Relaxed structures from a DFT study of Ti(HBr)(NH2)Br3 adsorbed on N/Ti-terminated TiN(100)

They can include metastable forms and reference structures, such as a clean host or a free molecule. Learned potentials proposed many of the starting structures, and made any amorphous part.

A slab (Br4H3N49Ti49, net moment 0.8 μB), relaxed in rev-vdW-DF2 with the first 48 atoms held:
105
Lattice="10.7848 0 0 -4.148 9.9552 0 0 0 25" pbc="T T F"
N 0.01 0 6
Ti 2.084 0.415 6
N 4.158 0.83 6
Ti 6.232 1.244 6
N 8.306 1.659 6
Ti -0.405 2.074 6
N 1.669 2.489 6
Ti 3.743 2.904 6
N 5.817 3.318 6
Ti 7.891 3.733 6
N -0.82 4.148 6
Ti 1.254 4.563 6
N 3.328 4.978 6
Ti 5.402 5.392 6
N 7.476 5.807 6
Ti -1.234 6.222 6
N 0.84 6.637 6
Ti 2.914 7.052 6
N 4.988 7.466 6
Ti 7.062 7.881 6
N -1.649 8.296 6
Ti 0.425 8.711 6
N 2.499 9.126 6
Ti 4.573 9.54 6
Ti 0.01 0 8.115
N 2.084 0.415 8.115
Ti 4.158 0.83 8.115
N 6.232 1.244 8.115
Ti 8.306 1.659 8.115
N -0.405 2.074 8.115
Ti 1.669 2.489 8.115
N 3.743 2.904 8.115
Ti 5.817 3.318 8.115
N 7.891 3.733 8.115
Ti -0.82 4.148 8.115
N 1.254 4.563 8.115
Ti 3.328 4.978 8.115
N 5.402 5.392 8.115
Ti 7.476 5.807 8.115
N -1.234 6.222 8.115
Ti 0.84 6.637 8.115
N 2.914 7.052 8.115
Ti 4.988 7.466 8.115
N 7.062 7.881 8.115
Ti -1.649 8.296 8.115
N 0.425 8.711 8.115
Ti 2.499 9.126 8.115
N 4.573 9.54 8.115
Ti 2.084 0.431 10.217
Ti 6.211 1.273 10.217
N 8.305 1.663 10.236
Ti -0.385 2.083 10.223
Ti 7.858 3.75 10.229
N -0.821 4.147 10.244
Ti 1.28 4.545 10.234
Ti -1.246 6.209 10.209
N 0.841 6.631 10.241
Ti 2.938 7.028 10.232
Ti 7.05 7.856 10.217
N -1.652 8.292 10.236
Ti 0.428 8.714 10.208
N 2.501 9.126 10.235
Ti 4.572 9.53 10.2
N -4.139 9.95 10.238
N 4.155 0.837 10.25
N 1.675 2.49 10.255
N 5.812 3.323 10.255
N 3.334 4.976 10.262
Ti 5.404 5.381 10.261
N 7.472 5.806 10.256
N 4.991 7.461 10.255
Ti 3.741 2.921 10.363
Ti 8.321 1.65 12.213
Ti -0.832 4.158 12.233
Ti 0.823 6.645 12.227
Ti -1.662 8.28 12.224
Ti 2.512 9.12 12.218
Ti 6.642 9.935 12.236
N 2.081 0.382 12.329
Ti 4.165 0.731 12.258
Ti 1.583 2.445 12.329
Ti 7.489 5.821 12.342
N -1.216 6.223 12.327
N 2.903 7.1 12.342
Ti 5.009 7.506 12.315
N 7.077 7.889 12.327
N 4.562 9.563 12.304
N 6.239 1.222 12.357
N -0.433 2.063 12.358
N 3.728 2.903 12.449
Ti 5.89 3.32 12.38
N 7.914 3.727 12.355
N 1.231 4.571 12.353
Ti 3.31 5.076 12.36
N 5.412 5.413 12.377
N 0.421 8.701 12.377
Ti 3.749 3.057 14.368
N 5.748 3.097 14.577
H 6.27 2.259 14.848
Br 1.635 1.99 15.11
H 6.158 3.904 15.07
Br 3.192 5.337 15.086
Br 7.77 5.9 15.07
Br 5.299 8.264 15.058
H 6.478 7.132 15.188

A slab (Br4H3N49Ti49), relaxed in rev-vdW-DF2 with the first 48 atoms held:
105
Lattice="10.7848 0 0 -4.148 9.9552 0 0 0 25" pbc="T T F"
N 0.01 0 6
Ti 2.084 0.415 6
N 4.158 0.83 6
Ti 6.232 1.244 6
N 8.306 1.659 6
Ti -0.405 2.074 6
N 1.669 2.489 6
Ti 3.743 2.904 6
N 5.817 3.318 6
Ti 7.891 3.733 6
N -0.82 4.148 6
Ti 1.254 4.563 6
N 3.328 4.978 6
Ti 5.402 5.392 6
N 7.476 5.807 6
Ti -1.234 6.222 6
N 0.84 6.637 6
Ti 2.914 7.052 6
N 4.988 7.466 6
Ti 7.062 7.881 6
N -1.649 8.296 6
Ti 0.425 8.711 6
N 2.499 9.126 6
Ti 4.573 9.54 6
Ti 0.01 0 8.115
N 2.084 0.415 8.115
Ti 4.158 0.83 8.115
N 6.232 1.244 8.115
Ti 8.306 1.659 8.115
N -0.405 2.074 8.115
Ti 1.669 2.489 8.115
N 3.743 2.904 8.115
Ti 5.817 3.318 8.115
N 7.891 3.733 8.115
Ti -0.82 4.148 8.115
N 1.254 4.563 8.115
Ti 3.328 4.978 8.115
N 5.402 5.392 8.115
Ti 7.476 5.807 8.115
N -1.234 6.222 8.115
Ti 0.84 6.637 8.115
N 2.914 7.052 8.115
Ti 4.988 7.466 8.115
N 7.062 7.881 8.115
Ti -1.649 8.296 8.115
N 0.425 8.711 8.115
Ti 2.499 9.126 8.115
N 4.573 9.54 8.115
Ti 2.066 0.387 10.226
N 4.155 0.829 10.24
Ti 6.238 1.239 10.21
N 8.306 1.656 10.238
Ti -0.402 2.052 10.216
N 1.671 2.487 10.239
Ti 3.744 2.903 10.214
N 5.816 3.322 10.24
Ti 7.889 3.755 10.216
N -0.82 4.15 10.237
Ti 1.248 4.569 10.209
N 3.332 4.979 10.239
Ti 5.418 5.427 10.227
Ti -1.268 6.245 10.226
N 0.84 6.638 10.241
Ti 2.942 7.06 10.22
Ti 0.401 8.703 10.218
N 2.501 9.125 10.238
Ti 4.608 9.509 10.226
N 7.474 5.818 10.264
N 4.997 7.467 10.256
N -1.66 8.294 10.265
N -4.135 9.944 10.264
Ti 7.061 7.881 10.419
Ti 4.163 0.847 12.23
Ti 8.29 1.665 12.222
Ti 1.684 2.502 12.227
Ti 5.803 3.304 12.227
Ti -0.802 4.143 12.221
Ti 3.321 4.961 12.223
Ti 0.849 6.623 12.226
Ti 2.486 9.138 12.219
N 2.1 0.444 12.342
N -0.408 2.108 12.322
N 7.898 3.699 12.323
N 5.382 5.366 12.345
N -1.211 6.204 12.339
N 0.459 8.719 12.328
N 4.548 9.553 12.341
Ti -0.002 0.073 12.361
N 6.231 1.245 12.377
N 3.743 2.905 12.381
N 1.256 4.562 12.376
Ti 7.491 5.733 12.36
N 2.888 7.045 12.354
Ti 4.935 7.455 12.41
Ti -1.578 8.313 12.371
N 7.073 7.883 12.497
Ti 7.021 7.877 14.473
N 4.997 7.466 14.558
Br 10.616 0.36 15.02
Br 7.45 5.41 15.024
H 4.751 6.571 14.99
H 4.422 8.195 14.991
Br -1.292 8.367 15.028
Br 6.723 7.931 17.669
H 7.104 6.566 17.904

A slab (Br4H3N49Ti49, net moment 0.5 μB), relaxed in rev-vdW-DF2 with the first 48 atoms held:
105
Lattice="10.7848 0 0 -4.148 9.9552 0 0 0 25" pbc="T T F"
N 0.01 0 6
Ti 2.084 0.415 6
N 4.158 0.83 6
Ti 6.232 1.244 6
N 8.306 1.659 6
Ti -0.405 2.074 6
N 1.669 2.489 6
Ti 3.743 2.904 6
N 5.817 3.318 6
Ti 7.891 3.733 6
N -0.82 4.148 6
Ti 1.254 4.563 6
N 3.328 4.978 6
Ti 5.402 5.392 6
N 7.476 5.807 6
Ti -1.234 6.222 6
N 0.84 6.637 6
Ti 2.914 7.052 6
N 4.988 7.466 6
Ti 7.062 7.881 6
N -1.649 8.296 6
Ti 0.425 8.711 6
N 2.499 9.126 6
Ti 4.573 9.54 6
Ti 0.01 0 8.115
N 2.084 0.415 8.115
Ti 4.158 0.83 8.115
N 6.232 1.244 8.115
Ti 8.306 1.659 8.115
N -0.405 2.074 8.115
Ti 1.669 2.489 8.115
N 3.743 2.904 8.115
Ti 5.817 3.318 8.115
N 7.891 3.733 8.115
Ti -0.82 4.148 8.115
N 1.254 4.563 8.115
Ti 3.328 4.978 8.115
N 5.402 5.392 8.115
Ti 7.476 5.807 8.115
N -1.234 6.222 8.115
Ti 0.84 6.637 8.115
N 2.914 7.052 8.115
Ti 4.988 7.466 8.115
N 7.062 7.881 8.115
Ti -1.649 8.296 8.115
N 0.425 8.711 8.115
Ti 2.499 9.126 8.115
N 4.573 9.54 8.115
N 0.007 -0.001 10.236
Ti 2.088 0.407 10.209
N 4.158 0.827 10.238
Ti 6.235 1.228 10.213
N 8.307 1.657 10.236
Ti -0.405 2.07 10.214
N 1.668 2.493 10.24
Ti 3.742 2.931 10.214
N 5.815 3.321 10.237
Ti 7.882 3.732 10.207
N -0.816 4.148 10.239
Ti 1.275 4.599 10.226
Ti 5.367 5.411 10.227
N 7.478 5.808 10.239
Ti -1.202 6.233 10.22
Ti 7.047 7.879 10.216
N -1.645 8.295 10.238
Ti 0.459 8.68 10.228
Ti 4.556 9.519 10.229
N 3.326 4.99 10.263
N 0.849 6.638 10.255
N 4.975 7.465 10.267
N 2.501 9.114 10.264
Ti 2.905 7.044 10.419
Ti 0.017 0.018 12.226
Ti 4.143 0.836 12.219
Ti 8.317 1.67 12.225
Ti 1.659 2.477 12.227
Ti 5.83 3.318 12.223
Ti -0.827 4.131 12.222
Ti 7.489 5.791 12.218
Ti -1.658 8.307 12.22
N 6.226 1.274 12.315
N 3.751 2.867 12.308
N 1.233 4.536 12.348
N -1.265 6.213 12.342
Ti 5.05 7.484 12.329
N 7.087 7.884 12.335
N 4.591 9.564 12.348
N 2.084 0.416 12.376
N -0.404 2.075 12.378
N 7.894 3.733 12.374
Ti 3.34 4.926 12.369
N 5.43 5.387 12.355
Ti 0.797 6.623 12.403
N 0.403 8.727 12.358
Ti 2.489 9.183 12.352
N 2.922 7.052 12.57
N 0.732 6.603 14.532
Ti 2.721 6.938 14.682
Br 3.42 4.528 14.955
H 0.469 5.719 14.982
H 0.186 7.34 14.992
Br 2.49 9.588 15.003
Br 5.485 7.851 15.144
H 4.316 8.87 15.262
Br 2.596 6.968 17.197

A slab (Br4H3N49Ti49), relaxed in rev-vdW-DF2 with the first 48 atoms held:
105
Lattice="10.7848 0 0 -4.148 9.9552 0 0 0 25" pbc="T T F"
N 0.01 0 6
Ti 2.084 0.415 6
N 4.158 0.83 6
Ti 6.232 1.244 6
N 8.306 1.659 6
Ti -0.405 2.074 6
N 1.669 2.489 6
Ti 3.743 2.904 6
N 5.817 3.318 6
Ti 7.891 3.733 6
N -0.82 4.148 6
Ti 1.254 4.563 6
N 3.328 4.978 6
Ti 5.402 5.392 6
N 7.476 5.807 6
Ti -1.234 6.222 6
N 0.84 6.637 6
Ti 2.914 7.052 6
N 4.988 7.466 6
Ti 7.062 7.881 6
N -1.649 8.296 6
Ti 0.425 8.711 6
N 2.499 9.126 6
Ti 4.573 9.54 6
Ti 0.01 0 8.115
N 2.084 0.415 8.115
Ti 4.158 0.83 8.115
N 6.232 1.244 8.115
Ti 8.306 1.659 8.115
N -0.405 2.074 8.115
Ti 1.669 2.489 8.115
N 3.743 2.904 8.115
Ti 5.817 3.318 8.115
N 7.891 3.733 8.115
Ti -0.82 4.148 8.115
N 1.254 4.563 8.115
Ti 3.328 4.978 8.115
N 5.402 5.392 8.115
Ti 7.476 5.807 8.115
N -1.234 6.222 8.115
Ti 0.84 6.637 8.115
N 2.914 7.052 8.115
Ti 4.988 7.466 8.115
N 7.062 7.881 8.115
Ti -1.649 8.296 8.115
N 0.425 8.711 8.115
Ti 2.499 9.126 8.115
N 4.573 9.54 8.115
N 0.014 0 10.24
Ti 2.11 0.443 10.227
Ti 6.19 1.265 10.226
N 8.303 1.658 10.238
Ti -0.383 2.081 10.216
Ti 7.871 3.727 10.216
N -0.818 4.148 10.237
Ti 1.289 4.54 10.226
Ti 5.384 5.366 10.226
N 7.474 5.808 10.239
Ti -1.226 6.218 10.209
N 0.84 6.638 10.241
Ti 2.916 7.027 10.219
N 4.988 7.464 10.24
Ti 7.06 7.881 10.214
N -1.65 8.299 10.239
Ti 0.422 8.741 10.221
N 2.497 9.127 10.238
Ti 4.566 9.544 10.21
N 4.155 0.839 10.256
N 1.68 2.49 10.264
N 5.806 3.317 10.264
N 3.331 4.967 10.265
Ti 3.743 2.903 10.419
Ti 8.317 1.646 12.221
Ti -0.831 4.162 12.221
Ti 7.483 5.826 12.227
Ti 0.824 6.641 12.226
Ti 5.002 7.478 12.23
Ti -1.662 8.283 12.223
Ti 2.515 9.119 12.219
Ti 6.639 9.937 12.227
N 2.068 0.386 12.344
N 6.254 1.227 12.341
N -0.44 2.067 12.322
N 7.924 3.743 12.323
N 1.229 4.578 12.339
N 5.423 5.418 12.342
N 2.908 7.086 12.328
Ti 4.167 0.777 12.409
Ti 1.596 2.473 12.361
Ti 5.89 3.336 12.359
Ti 3.317 5.049 12.371
N -1.235 6.224 12.376
N 7.063 7.881 12.38
N 0.429 8.685 12.354
N 4.573 9.54 12.377
N 3.741 2.914 12.497
Ti 3.748 2.862 14.473
N 4.154 0.838 14.557
H 3.424 0.265 14.991
H 5.049 0.59 14.991
Br 1.308 2.311 15.02
Br 6.213 3.291 15.023
Br 3.258 5.334 15.029
Br 3.692 2.564 17.675
H 5.06 2.946 17.899

A slab (Br4H3N49Ti49), relaxed in rev-vdW-DF2 with the first 48 atoms held:
105
Lattice="10.7848 0 0 -4.148 9.9552 0 0 0 25" pbc="T T F"
N 0.01 0 6
Ti 2.084 0.415 6
N 4.158 0.83 6
Ti 6.232 1.244 6
N 8.306 1.659 6
Ti -0.405 2.074 6
N 1.669 2.489 6
Ti 3.743 2.904 6
N 5.817 3.318 6
Ti 7.891 3.733 6
N -0.82 4.148 6
Ti 1.254 4.563 6
N 3.328 4.978 6
Ti 5.402 5.392 6
N 7.476 5.807 6
Ti -1.234 6.222 6
N 0.84 6.637 6
Ti 2.914 7.052 6
N 4.988 7.466 6
Ti 7.062 7.881 6
N -1.649 8.296 6
Ti 0.425 8.711 6
N 2.499 9.126 6
Ti 4.573 9.54 6
Ti 0.01 0 8.115
N 2.084 0.415 8.115
Ti 4.158 0.83 8.115
N 6.232 1.244 8.115
Ti 8.306 1.659 8.115
N -0.405 2.074 8.115
Ti 1.669 2.489 8.115
N 3.743 2.904 8.115
Ti 5.817 3.318 8.115
N 7.891 3.733 8.115
Ti -0.82 4.148 8.115
N 1.254 4.563 8.115
Ti 3.328 4.978 8.115
N 5.402 5.392 8.115
Ti 7.476 5.807 8.115
N -1.234 6.222 8.115
Ti 0.84 6.637 8.115
N 2.914 7.052 8.115
Ti 4.988 7.466 8.115
N 7.062 7.881 8.115
Ti -1.649 8.296 8.115
N 0.425 8.711 8.115
Ti 2.499 9.126 8.115
N 4.573 9.54 8.115
N 0.013 0 10.24
Ti 2.101 0.442 10.226
Ti 6.197 1.275 10.226
N 8.304 1.66 10.238
Ti -0.381 2.081 10.219
Ti 7.862 3.724 10.221
N -0.82 4.147 10.241
Ti 1.288 4.54 10.226
Ti 5.386 5.357 10.227
N 7.473 5.806 10.239
Ti -1.227 6.216 10.209
N 0.84 6.635 10.237
Ti 2.915 7.029 10.216
N 4.989 7.463 10.24
Ti 7.061 7.882 10.214
N -1.651 8.298 10.239
Ti 0.422 8.732 10.215
N 2.498 9.129 10.238
Ti 4.567 9.546 10.21
N 4.155 0.841 10.264
N 1.68 2.49 10.265
N 5.808 3.317 10.256
N 3.331 4.967 10.264
Ti 3.743 2.904 10.419
Ti 8.318 1.647 12.219
Ti -0.829 4.161 12.226
Ti 7.484 5.824 12.224
Ti 0.822 6.641 12.221
Ti 5.001 7.481 12.227
Ti -1.664 8.283 12.226
Ti 2.515 9.12 12.221
Ti 6.642 9.937 12.23
N 2.068 0.386 12.342
N 6.257 1.231 12.341
N -0.439 2.065 12.328
N 1.231 4.58 12.339
N 5.423 5.418 12.344
N 2.906 7.086 12.323
N 0.428 8.677 12.322
Ti 4.17 0.756 12.359
Ti 1.598 2.472 12.371
Ti 5.869 3.33 12.41
N 7.917 3.74 12.354
Ti 3.315 5.051 12.361
N -1.236 6.222 12.376
N 7.062 7.88 12.38
N 4.574 9.54 12.377
N 3.732 2.901 12.497
Ti 3.783 2.914 14.473
N 5.808 3.317 14.558
Br 4.335 0.472 15.022
Br 1.313 2.416 15.028
H 6.38 2.585 14.99
H 6.057 4.21 14.993
Br 3.355 5.377 15.021
Br 4.029 3.063 17.679
H 4.193 1.649 17.878
